Relaxed surfaces of TiSi3Co2Fe4Al2 (P-3m1)

Miller indices refer to the conventional cell with roughly a = 3.9 Å, c = 9.7 Å. A slab's termination, or an adsorbate's site, needn't be the most stable one. Unless it was free, the lattice is the bulk crystal's, which may come from another functional.

A (11-20) slab (12 Al, 12 Co, 24 Fe, 18 Si and 6 Ti atoms), relaxed in r2SCAN:
72
Lattice="6.8227 0 0 0 9.6762 0 0 0 24.5477" pbc="T T F"
Ti 3.411 0 7.2
Al 1.171 3.232 7.204
Al 5.651 6.444 7.204
Si 5.667 1.621 7.328
Si 1.155 8.055 7.328
Fe 1.098 0.772 7.381
Fe 5.666 4 7.414
Si 3.411 4.838 7.415
Fe 1.157 5.676 7.414
Fe 5.725 8.905 7.381
Co 3.469 2.467 7.456
Co 3.353 7.21 7.456
Ti 0 0 9.291
Fe 4.526 0.812 9.298
Si 2.263 1.62 9.252
Co 6.822 2.443 9.344
Si 0 4.838 9.284
Co 0.001 7.233 9.344
Si 4.56 8.056 9.252
Fe 2.297 8.865 9.298
Al 4.553 3.255 9.357
Fe 2.253 4.02 9.359
Fe 4.569 5.656 9.359
Al 2.269 6.421 9.357
Ti 3.411 0 11.272
Fe 1.14 0.83 11.291
Si 5.684 1.618 11.279
Co 3.405 2.426 11.29
Al 1.13 3.248 11.296
Fe 5.69 4.024 11.306
Si 3.411 4.838 11.284
Fe 1.133 5.653 11.306
Al 5.692 6.428 11.296
Co 3.418 7.25 11.29
Si 1.138 8.058 11.279
Fe 5.683 8.846 11.291
Fe 2.278 4.024 13.242
Fe 4.544 5.653 13.242
Ti 0 0 13.276
Fe 4.551 0.83 13.257
Si 2.273 1.618 13.269
Co 6.816 2.426 13.258
Al 4.542 3.248 13.252
Si 0 4.838 13.264
Al 2.281 6.428 13.252
Co 0.007 7.25 13.258
Si 4.55 8.058 13.269
Fe 2.272 8.846 13.257
Fe 1.114 0.812 15.25
Co 3.41 2.443 15.204
Al 1.142 3.255 15.191
Fe 5.665 4.02 15.189
Fe 1.158 5.656 15.189
Al 5.681 6.421 15.191
Co 3.412 7.233 15.204
Fe 5.708 8.865 15.25
Ti 3.411 0 15.257
Si 5.674 1.62 15.296
Si 3.411 4.838 15.263
Si 1.148 8.056 15.296
Co 0.058 2.467 17.092
Fe 2.255 4 17.134
Si 0 4.838 17.133
Fe 4.568 5.676 17.134
Co 6.765 7.21 17.092
Fe 4.509 0.772 17.167
Si 2.256 1.621 17.219
Si 4.567 8.055 17.219
Fe 2.314 8.905 17.167
Ti 0 0 17.347
Al 4.583 3.232 17.344
Al 2.24 6.444 17.344

A (10-14) slab (12 Al, 12 Co, 24 Fe, 18 Si and 6 Ti atoms), relaxed in r2SCAN:
72
Lattice="3.9391 0 0 0 16.728 0 0 0 24.6165" pbc="T T F"
Al 1.97 2.815 7.181
Ti 1.97 8.427 7.225
Al 1.97 13.912 7.244
Si 1.97 5.606 7.346
Fe 0 1.364 7.432
Co 0 4.224 7.417
Fe 0 6.931 7.421
Si 1.97 11.195 7.379
Fe 0 15.362 7.427
Si 1.97 16.692 7.434
Fe 0 9.895 7.493
Co 0 12.505 7.471
Si 0 2.8 9.285
Fe 1.97 4.186 9.332
Ti 0 5.612 9.32
Fe 1.97 7.047 9.334
Si 0 8.414 9.281
Si 0 13.943 9.308
Al 0 16.716 9.347
Co 1.97 1.413 9.352
Co 1.97 9.768 9.365
Al 0 11.203 9.424
Fe 1.97 12.562 9.386
Fe 1.97 15.328 9.398
Si 1.97 0.007 11.312
Fe 0 1.408 11.304
Ti 1.97 2.821 11.308
Fe 0 4.221 11.332
Si 1.97 5.621 11.3
Co 0 7.018 11.317
Al 1.97 8.41 11.33
Fe 0 9.774 11.323
Si 1.97 11.178 11.328
Al 1.97 13.938 11.324
Co 0 15.34 11.327
Fe 0 12.579 11.361
Ti 0 0.025 13.308
Fe 1.97 1.439 13.312
Si 0 2.839 13.305
Co 1.97 4.234 13.29
Al 0 5.636 13.292
Fe 1.97 6.995 13.255
Si 0 8.396 13.289
Fe 1.97 9.801 13.294
Al 0 11.165 13.286
Co 1.97 12.557 13.3
Si 0 13.953 13.317
Fe 1.97 15.353 13.285
Fe 0 4.246 15.219
Fe 0 7.012 15.23
Al 1.97 8.371 15.192
Si 1.97 0.047 15.331
Co 0 1.433 15.265
Al 1.97 2.859 15.269
Si 1.97 5.631 15.308
Co 0 9.806 15.251
Si 1.97 11.16 15.336
Fe 0 12.527 15.282
Ti 1.97 13.962 15.296
Fe 0 15.388 15.284
Co 1.97 7.069 17.146
Fe 1.97 9.679 17.124
Fe 1.97 1.483 17.185
Si 0 2.882 17.183
Fe 1.97 4.213 17.189
Si 0 8.379 17.237
Fe 1.97 12.644 17.195
Co 1.97 15.35 17.2
Si 0 13.968 17.271
Al 0 0.031 17.435
Al 0 5.662 17.372
Ti 0 11.148 17.392

A (10-13) slab (10 Al, 10 Co, 20 Fe, 15 Si and 5 Ti atoms), relaxed in r2SCAN with the first 22 atoms held:
60
Lattice="3.9391 0 0 1.9695 14.0842 0 0 0 26.2369" pbc="T T F"
Fe 1.97 1.939 11.055
Al 3.939 0.585 11.278
Co 3.939 13.281 11.466
Si 1.97 11.899 11.66
Fe 3.939 10.52 11.856
Ti 1.97 9.127 12.037
Fe 3.939 7.733 12.219
Si 1.97 6.354 12.415
Co 3.939 4.972 12.609
Al 1.97 3.585 12.796
Fe 3.939 2.23 13.019
Si 1.97 0.845 13.209
Fe 1.97 13.544 13.399
Al 3.939 12.19 13.622
Co 1.97 10.802 13.809
Si 3.939 9.421 14.003
Fe 1.97 8.041 14.2
Ti 3.939 6.648 14.381
Fe 1.97 5.255 14.563
Si 3.939 3.875 14.759
Co 1.97 2.494 14.953
Al 3.939 1.106 15.14
Ti 3.939 0.003 7.387
Si 1.97 11.326 7.714
Fe 3.939 12.651 7.683
Al 1.97 8.557 7.934
Co 3.939 9.988 7.988
Fe 3.939 7.143 8.384
Si 1.97 5.757 8.571
Al 1.97 2.977 8.715
Fe 3.939 4.424 8.756
Co 3.939 1.654 9.145
Si 1.97 0.344 9.24
Fe 1.97 13.051 9.504
Ti 3.939 11.61 9.706
Fe 1.97 10.207 9.894
Si 3.939 8.823 10.022
Co 1.97 7.465 10.278
Al 3.939 6.055 10.463
Fe 1.97 4.683 10.699
Si 3.939 3.32 10.837
Fe 3.939 13.832 15.364
Si 1.97 12.469 15.619
Fe 3.939 11.087 15.716
Al 1.97 9.719 15.946
Co 3.939 8.314 16.123
Si 1.97 6.95 16.367
Fe 3.939 5.592 16.523
Ti 1.97 4.151 16.743
Fe 3.939 2.717 16.91
Si 1.97 1.409 17.124
Co 3.939 0.072 17.258
Al 3.939 12.746 17.635
Fe 1.97 11.308 17.676
Si 3.939 9.983 17.852
Fe 1.97 8.615 18.019
Co 1.97 5.835 18.412
Al 3.939 7.245 18.472
Si 3.939 4.445 18.624
Fe 1.97 3.176 18.742

A (0001) slab (4 Al, 4 Co, 8 Fe, 6 Si and 2 Ti atoms), relaxed in r2SCAN with the first 12 atoms held:
24
Lattice="3.9391 0 0 -1.9695 3.4113 0 0 0 33.2842" pbc="T T F"
Fe 0 2.274 12.176
Ti 0 0 13.002
Fe 1.97 1.137 13.827
Si 0 2.274 14.632
Co 0 0 15.441
Al 1.97 1.137 16.258
Fe 0 2.274 17.026
Si 0 0 17.84
Fe 1.97 1.137 18.654
Al 0 2.274 19.422
Co 0 0 20.239
Si 1.97 1.137 21.048
Fe 0 2.274 7.488
Si 0 0 8.158
Fe 1.97 1.137 8.948
Al 0 2.274 9.76
Co 0 0 10.576
Si 1.97 1.137 11.339
Fe 0 2.274 21.824
Ti 0 0 22.695
Fe 1.97 1.137 23.487
Si 0 2.274 24.358
Co 0 0 25.039
Al 1.97 1.137 25.994
